Relaxed structures from a DFT study of a free-standing 1.07 nm thick (001) film of TiSi2 (Fddd); with a the shortest axis and c the longest, 5 atomic layers, with 5.1 H atoms/nm² adsorbed in an ordered layer on the top face

They can include metastable forms, forms that only their symmetry keeps from distorting, and reference structures, such as a clean host or a free molecule. Many lattices were held, and may come from another functional.

A film (1 H, 10 Si and 5 Ti atoms), relaxed in PBEsol:
16
Lattice="4.7607 0 0 -2.3597 4.1347 0 0 0 23.5" pbc="T T F"
Si 1.228 0.603 7.485
Ti -1.171 2.077 7.484
Si 1.199 3.55 7.485
Si 3.587 0.694 9.612
Ti 1.193 2.078 9.576
Si -1.195 3.462 9.609
Ti 2.37 0.017 11.727
Si -0.033 1.413 11.733
Si 2.414 2.749 11.732
Si 0.018 2.784 13.847
Ti -0.002 0.028 13.898
Si 2.317 1.413 13.851
H 4.389 0.588 15.544
Ti 3.556 2.104 15.939
Si 1.441 0.568 16.12
Si 1.163 3.181 16.083

A film (1 H, 10 Si and 5 Ti atoms), relaxed in PBEsol:
16
Lattice="4.7607 0 0 -2.3597 4.1347 0 0 0 23.5" pbc="T T F"
Si 1.237 0.602 7.486
Ti -1.165 2.073 7.464
Si 1.207 3.544 7.491
Si 3.599 0.689 9.61
Ti 1.203 2.071 9.574
Si -1.192 3.456 9.608
Ti 2.381 0.005 11.732
Si -0.016 1.405 11.735
Si 2.417 2.74 11.735
Ti 4.745 0.004 13.882
Si 2.38 1.39 13.857
Si -0.012 2.749 13.858
Si 1.295 0.744 15.967
Si 1.064 3.408 15.969
Ti 3.563 2.073 16.056
H 3.547 2.078 17.806

A film (1 H, 10 Si and 5 Ti atoms), relaxed in PBEsol:
16
Lattice="4.7607 0 0 -2.3597 4.1347 0 0 0 23.5" pbc="T T F"
Si 1.294 0.632 7.453
Ti -1.1 2.102 7.452
Si 1.264 3.578 7.46
Ti 1.287 2.103 9.542
Si 3.683 0.716 9.586
Si -1.106 3.49 9.582
Ti 2.471 0.02 11.706
Si 0.081 1.426 11.706
Si 2.515 2.754 11.704
Ti 0.113 0.023 13.842
Si 2.48 1.414 13.824
Si 0.143 2.764 13.839
Si 1.193 3.593 15.929
Si 1.313 0.697 16.012
Ti -1.115 2.127 15.961
H -1.346 3.661 17.157

A film (1 H, 10 Si and 5 Ti atoms), relaxed in PBEsol:
16
Lattice="4.7607 0 0 -2.3597 4.1347 0 0 0 23.5" pbc="T T F"
Si 1.248 0.664 7.474
Ti -1.154 2.125 7.454
Si 1.214 3.585 7.477
Si 3.628 0.737 9.598
Ti 1.224 2.123 9.571
Si -1.177 3.512 9.597
Ti 2.401 0.058 11.717
Si -0.001 1.464 11.722
Si 2.436 2.799 11.737
Si 2.365 1.443 13.847
Si 0.006 2.809 13.844
Ti -0.01 0.071 13.875
Si 1.169 3.37 15.918
Si 1.188 0.773 16.048
Ti 3.573 2.051 15.979
H 0.009 1.103 17.201

A film (1 H, 10 Si and 5 Ti atoms), relaxed in r2SCAN:
16
Lattice="4.7607 0 0 -2.3597 4.1347 0 0 0 23.5" pbc="T T F"
Ti -1.155 2.128 7.436
Si 1.252 0.654 7.458
Si 1.208 3.601 7.459
Si 3.638 0.73 9.59
Ti 1.222 2.125 9.558
Si -1.191 3.523 9.589
Ti 2.399 0.06 11.716
Si -0.014 1.472 11.718
Si 2.444 2.791 11.74
Si 0.012 2.801 13.843
Ti -0.01 0.073 13.885
Si 2.354 1.448 13.855
Si 1.155 3.351 15.91
Ti 3.574 2.046 15.992
Si 1.188 0.78 16.081
H 0.042 1.104 17.231

A film (1 H, 10 Si and 5 Ti atoms), relaxed in PBEsol:
16
Lattice="4.7607 0 0 -2.3597 4.1347 0 0 0 23.5" pbc="T T F"
Si 1.222 0.602 7.46
Ti -1.18 2.069 7.453
Si 1.196 3.541 7.475
Si 3.598 0.686 9.592
Ti 1.2 2.067 9.558
Si -1.197 3.454 9.588
Si -0.014 1.39 11.723
Si 2.416 2.738 11.73
Ti 0.02 4.128 11.701
Si 2.366 1.369 13.815
Si 0.017 2.746 13.821
Ti 4.755 0 13.916
Ti 3.532 2.055 15.897
Si 1.034 3.399 15.916
Si 1.249 0.743 16.116
H 0.694 0.456 17.538

A film (1 H, 10 Si and 5 Ti atoms), relaxed in r2SCAN:
16
Lattice="4.7607 0 0 -2.3597 4.1347 0 0 0 23.5" pbc="T T F"
Si 1.22 0.588 7.437
Ti 3.575 2.07 7.427
Si 1.184 3.559 7.454
Ti 1.2 2.067 9.538
Si 3.61 0.68 9.576
Si -1.209 3.458 9.571
Si -0.024 1.389 11.717
Si 2.423 2.732 11.726
Ti 0.021 4.122 11.686
Si 2.351 1.363 13.797
Si 0.019 2.74 13.807
Ti 2.389 4.131 13.944
Ti 3.516 2.041 15.864
Si 0.971 3.361 15.92
Si 1.289 0.762 16.209
H 0.775 0.515 17.626
